Relaxed structures from a DFT study of one Mg atom on free-standing pristine hexagonal bilayer SiO2

They can include metastable forms and reference structures, such as a clean host or a free molecule. Learned potentials proposed many of the starting structures, and made any amorphous part.

A slab (1 Mg, 56 O and 28 Si atoms), relaxed in r2SCAN+rVV10:
85
Lattice="13.1546 4.5569 0 -10.5236 9.1137 0 0 0 18" pbc="T T F"
O -1.324 2.291 5.316
O 1.307 2.266 5.316
O 3.938 2.291 5.316
O -5.249 4.557 5.316
O 0.014 4.557 5.316
O 5.275 4.557 5.316
O 10.537 4.557 5.316
O -6.585 6.823 5.316
O -3.954 6.847 5.316
O -1.323 6.823 5.316
O 1.307 6.848 5.316
O 3.938 6.823 5.316
O 6.569 6.847 5.316
O 9.2 6.823 5.316
O -7.88 9.114 5.316
O -2.618 9.114 5.316
O 2.644 9.114 5.316
O -3.955 11.38 5.316
O -1.324 11.405 5.316
O 1.307 11.38 5.316
O 3.938 11.405 5.316
Si 2.63 1.519 5.852
Si -0.001 3.038 5.852
Si 5.261 3.038 5.853
Si -5.263 6.076 5.853
Si -0.001 6.076 5.853
Si 5.261 6.076 5.853
Si 10.522 6.076 5.852
Si -7.894 7.595 5.852
Si -2.632 7.595 5.853
Si 2.63 7.595 5.853
Si 7.892 7.595 5.853
Si -2.632 10.633 5.853
Si 2.63 10.633 5.853
Si -0.001 12.152 5.853
O 2.63 1.519 7.464
O -0.001 3.038 7.464
O 5.26 3.038 7.464
O -5.263 6.076 7.464
O -0.001 6.075 7.464
O 5.261 6.076 7.464
O 10.522 6.077 7.464
O -7.894 7.595 7.464
O -2.632 7.595 7.464
O 2.63 7.596 7.465
O 7.892 7.594 7.464
O -2.632 10.633 7.464
O 2.63 10.633 7.464
O -0.001 12.152 7.464
Si 2.63 1.52 9.075
Si -0.001 3.039 9.075
Si 5.261 3.038 9.076
Si -5.263 6.076 9.076
Si -0.001 6.076 9.076
Si 5.261 6.076 9.076
Si 10.522 6.076 9.076
Si -7.893 7.595 9.075
Si -2.632 7.595 9.076
Si 2.63 7.595 9.076
Si 7.891 7.595 9.076
Si -2.632 10.633 9.076
Si 2.63 10.632 9.076
Si -0.002 12.152 9.076
O -1.315 2.276 9.612
O 1.316 2.282 9.612
O 3.947 2.276 9.613
O 6.578 2.282 9.612
O -0.005 4.557 9.613
O 5.257 4.557 9.612
O 10.519 4.557 9.612
O -6.576 6.839 9.613
O -3.945 6.832 9.612
O -1.314 6.839 9.612
O 1.316 6.832 9.612
O 3.947 6.839 9.613
O 6.578 6.832 9.612
O 9.209 6.839 9.613
O -7.897 9.114 9.612
O -2.636 9.114 9.612
O 2.626 9.114 9.613
O 7.887 9.114 9.612
O -1.315 11.389 9.613
O 1.316 11.395 9.612
O 3.947 11.389 9.612
Mg 13.151 4.556 12.684

A slab (1 Mg, 56 O and 28 Si atoms), relaxed in r2SCAN+rVV10:
85
Lattice="13.1546 4.5569 0 -10.5236 9.1137 0 0 0 18" pbc="T T F"
O -1.31 2.267 4.99
O 1.321 2.29 4.99
O 3.952 2.268 4.99
O 6.583 2.29 4.992
O -0.015 4.557 4.99
O 5.247 4.557 4.992
O 10.509 4.557 4.991
O -6.572 6.847 4.992
O -3.941 6.824 4.992
O -1.31 6.847 4.991
O 1.321 6.824 4.991
O 3.952 6.847 4.992
O 6.583 6.824 4.992
O 9.214 6.847 4.991
O -7.907 9.114 4.991
O -2.645 9.114 4.992
O 2.617 9.114 4.992
O 7.878 9.114 4.992
O -1.31 11.381 4.992
O 1.321 11.404 4.992
O 3.952 11.381 4.992
Si 2.63 1.519 5.527
Si -0.001 3.038 5.526
Si 5.26 3.038 5.528
Si -5.263 6.076 5.529
Si -0.001 6.076 5.527
Si 5.261 6.076 5.529
Si 10.522 6.076 5.527
Si -7.894 7.595 5.528
Si -2.632 7.595 5.528
Si 2.63 7.595 5.529
Si 7.892 7.595 5.528
Si -2.632 10.633 5.528
Si 2.63 10.633 5.529
Si -0.001 12.152 5.529
O 2.63 1.519 7.139
O -0.002 3.038 7.138
O 5.26 3.038 7.14
O -5.263 6.076 7.14
O -0.001 6.077 7.139
O 5.261 6.076 7.14
O 10.521 6.075 7.139
O -7.894 7.596 7.14
O -2.632 7.595 7.14
O 2.629 7.594 7.14
O 7.892 7.595 7.14
O -2.633 10.633 7.14
O 2.63 10.633 7.14
O -0.001 12.153 7.14
Si -0.002 3.038 8.749
Si 2.63 1.519 8.75
Si 5.26 3.038 8.751
Si -5.263 6.076 8.752
Si -0.001 6.077 8.75
Si 5.261 6.076 8.752
Si 10.521 6.075 8.75
Si -7.894 7.595 8.752
Si -2.632 7.595 8.751
Si 2.63 7.595 8.752
Si 7.891 7.595 8.752
Si -2.632 10.633 8.752
Si 2.63 10.633 8.752
Si -0.001 12.152 8.752
O -1.302 2.253 9.285
O 1.329 2.304 9.285
O 3.959 2.253 9.288
O 6.59 2.304 9.287
O -0.031 4.557 9.285
O 5.231 4.557 9.288
O 10.493 4.557 9.288
O -3.932 6.81 9.287
O 1.329 6.809 9.288
O 6.591 6.81 9.288
O -6.563 6.862 9.287
O -1.302 6.861 9.288
O 3.96 6.861 9.288
O 9.222 6.861 9.288
O -7.924 9.114 9.288
O -2.662 9.114 9.287
O 2.6 9.114 9.288
O 7.862 9.114 9.288
O -1.302 11.367 9.287
O 1.329 11.418 9.287
O 3.96 11.367 9.288
Mg 0.011 3.03 13.01

A slab (1 Mg, 56 O and 28 Si atoms), relaxed in r2SCAN+rVV10:
85
Lattice="13.1546 4.5569 0 -10.5236 9.1137 0 0 0 18" pbc="T T F"
O 3.945 2.283 6.83
O -0.01 4.559 6.83
O -6.572 6.828 6.829
O 9.191 6.826 6.83
O 2.634 9.098 6.829
O -1.325 11.376 6.829
O -1.334 2.286 6.865
O 1.315 2.287 6.865
O 10.501 4.546 6.864
O 5.269 4.551 6.851
O -3.946 6.821 6.851
O -1.318 6.837 6.851
O 1.309 6.83 6.856
O 3.936 6.817 6.852
O 6.564 6.838 6.852
O -7.879 9.11 6.864
O -2.646 9.105 6.852
O 7.889 9.107 6.856
O -3.952 11.384 6.856
O 1.304 11.367 6.864
O 3.953 11.372 6.863
Si 2.639 1.524 7.386
Si -0.01 3.048 7.386
Si 5.258 3.034 7.387
Si -5.264 6.069 7.387
Si -0.007 6.071 7.387
Si 5.256 6.069 7.389
Si 10.501 6.073 7.386
Si -7.881 7.583 7.386
Si -2.637 7.588 7.389
Si 2.627 7.586 7.387
Si 7.884 7.587 7.387
Si -2.637 10.623 7.387
Si 2.63 10.609 7.386
Si -0.018 12.132 7.386
O 2.685 1.55 9
O 5.249 3.03 9
O -0.009 3.101 9
O -5.272 6.076 9
O -0.01 6.061 9
O 5.255 6.068 9
O 10.453 6.1 9
O -7.834 7.554 9
O -2.637 7.587 9
O 2.628 7.597 9
O 7.892 7.58 9
O -2.625 10.626 9
O 2.631 10.552 9
O -0.066 12.104 9
Mg 2.626 13.664 8.996
Si 2.639 1.523 10.614
Si -0.01 3.047 10.614
Si 5.258 3.033 10.613
Si -5.264 6.068 10.612
Si -0.007 6.071 10.613
Si 5.256 6.068 10.611
Si 10.501 6.073 10.614
Si -7.881 7.582 10.614
Si -2.637 7.587 10.611
Si 2.627 7.585 10.612
Si 7.884 7.587 10.612
Si -2.637 10.622 10.612
Si 2.63 10.608 10.614
Si -0.018 12.131 10.614
O -1.333 2.284 11.136
O 1.316 2.288 11.136
O 10.5 4.545 11.137
O 5.267 4.551 11.148
O -3.945 6.818 11.149
O -1.317 6.839 11.149
O 1.31 6.827 11.144
O 3.937 6.818 11.148
O 6.565 6.836 11.148
O -7.88 9.109 11.136
O -2.648 9.104 11.148
O 7.887 9.106 11.144
O -3.951 11.385 11.144
O 1.304 11.367 11.136
O 3.954 11.37 11.137
O 3.946 2.281 11.17
O -0.013 4.558 11.17
O -6.571 6.829 11.171
O 9.191 6.826 11.171
O 2.632 9.097 11.171
O -1.325 11.374 11.171

A slab (1 Mg, 56 O and 28 Si atoms), relaxed in r2SCAN+rVV10:
85
Lattice="13.1546 4.5569 0 -10.5236 9.1137 0 0 0 18" pbc="T T F"
Mg 13.146 4.561 5.31
O -1.324 2.29 8.395
O 1.307 2.269 8.395
O 3.938 2.29 8.394
O -5.252 4.558 8.394
O 0.01 4.558 8.394
O 5.272 4.558 8.394
O 10.532 4.558 8.395
O -6.586 6.825 8.394
O -3.955 6.847 8.394
O -1.324 6.825 8.394
O 1.307 6.847 8.394
O 3.938 6.825 8.394
O 6.568 6.847 8.394
O 9.199 6.826 8.394
O -7.882 9.115 8.394
O -2.621 9.114 8.394
O 2.641 9.114 8.394
O -3.955 11.382 8.394
O -1.324 11.404 8.394
O 1.307 11.382 8.395
O 3.938 11.403 8.395
Si 2.629 1.52 8.931
Si -0.002 3.04 8.931
Si 5.26 3.039 8.93
Si -5.264 6.077 8.93
Si -0.003 6.077 8.93
Si 5.259 6.077 8.93
Si 10.52 6.077 8.931
Si -7.894 7.595 8.931
Si -2.633 7.596 8.93
Si 2.628 7.595 8.93
Si 7.89 7.596 8.93
Si -2.633 10.633 8.93
Si 2.629 10.633 8.931
Si -0.003 12.152 8.931
O 2.629 1.52 10.542
O -0.002 3.039 10.543
O 5.259 3.039 10.542
O -5.264 6.077 10.542
O -0.002 6.076 10.542
O 5.259 6.077 10.542
O 10.52 6.077 10.543
O -7.895 7.596 10.542
O -2.633 7.596 10.542
O 2.628 7.596 10.542
O 7.891 7.595 10.542
O -2.633 10.634 10.542
O 2.628 10.633 10.542
O -0.003 12.152 10.543
Si 2.629 1.52 12.154
Si -0.002 3.039 12.154
Si 5.26 3.039 12.153
Si -5.264 6.077 12.153
Si -0.002 6.077 12.153
Si 5.259 6.077 12.153
Si 10.521 6.077 12.154
Si -7.895 7.596 12.154
Si -2.633 7.596 12.153
Si 2.629 7.596 12.153
Si 7.89 7.596 12.154
Si -2.633 10.634 12.153
Si 2.629 10.633 12.154
Si -0.002 12.152 12.154
O -1.3 2.249 12.69
O 3.962 2.249 12.69
O 1.331 2.309 12.69
O 6.592 2.309 12.69
O -0.037 4.558 12.69
O 5.225 4.558 12.69
O 10.486 4.558 12.69
O -3.932 6.806 12.69
O 1.33 6.806 12.69
O 6.592 6.806 12.69
O -6.562 6.866 12.69
O -1.301 6.866 12.69
O 3.961 6.866 12.69
O 9.223 6.866 12.69
O -7.93 9.115 12.69
O -2.668 9.115 12.69
O 2.594 9.114 12.69
O 7.856 9.115 12.69
O -1.301 11.363 12.69
O 1.33 11.423 12.69
O 3.961 11.363 12.69

A slab (56 O and 28 Si atoms), relaxed in r2SCAN+rVV10:
84
Lattice="13.1546 4.5569 0 -10.5236 9.1137 0 0 0 18" pbc="T T F"
O -1.336 2.302 6.852
O 1.295 2.254 6.853
O 3.926 2.303 6.853
O -5.24 4.557 6.853
O 0.022 4.557 6.853
O 5.283 4.557 6.853
O 10.545 4.557 6.853
O -6.598 6.811 6.853
O -1.336 6.811 6.853
O 3.926 6.811 6.853
O 9.188 6.811 6.853
O -3.967 6.859 6.853
O 1.295 6.859 6.853
O 6.557 6.859 6.853
O -7.871 9.114 6.852
O -2.609 9.114 6.853
O 2.653 9.114 6.853
O -3.966 11.368 6.853
O -1.336 11.416 6.853
O 1.295 11.368 6.852
O 3.926 11.416 6.853
Si 2.625 1.519 7.389
Si -0.006 3.038 7.389
Si 5.256 3.038 7.389
Si -5.268 6.076 7.389
Si -0.006 6.076 7.389
Si 5.256 6.076 7.389
Si 10.517 6.076 7.389
Si -7.899 7.595 7.389
Si -2.637 7.595 7.389
Si 2.625 7.595 7.389
Si 7.886 7.595 7.389
Si -2.637 10.633 7.389
Si 2.625 10.633 7.389
Si -0.006 12.152 7.389
O 2.624 1.518 9
O -0.006 3.037 9
O 5.255 3.038 9
O -5.268 6.076 9
O -0.006 6.076 9
O 5.256 6.076 9
O 10.518 6.076 9
O -7.899 7.595 9
O -2.637 7.595 9
O 2.624 7.595 9
O 7.886 7.595 9
O -2.637 10.633 9
O 2.625 10.633 9
O -0.006 12.152 9
Si 2.625 1.519 10.611
Si -0.006 3.038 10.611
Si 5.256 3.038 10.611
Si -5.268 6.076 10.611
Si -0.006 6.076 10.612
Si 5.256 6.076 10.611
Si 10.517 6.076 10.611
Si -7.899 7.595 10.611
Si -2.637 7.595 10.612
Si 2.625 7.595 10.612
Si 7.886 7.595 10.611
Si -2.637 10.633 10.611
Si 2.625 10.632 10.611
Si -0.006 12.151 10.611
O -1.336 2.304 11.148
O 1.295 2.253 11.147
O 3.926 2.304 11.147
O -5.239 4.557 11.148
O 0.023 4.557 11.148
O 5.285 4.557 11.147
O 10.546 4.557 11.147
O -6.598 6.81 11.148
O -1.336 6.81 11.148
O 3.926 6.81 11.148
O 9.188 6.81 11.147
O -3.967 6.86 11.147
O 1.295 6.86 11.148
O 6.557 6.86 11.148
O -7.87 9.114 11.147
O -2.608 9.114 11.147
O 2.654 9.114 11.148
O -3.967 11.367 11.148
O -1.336 11.417 11.147
O 1.295 11.367 11.148
O 3.926 11.417 11.147
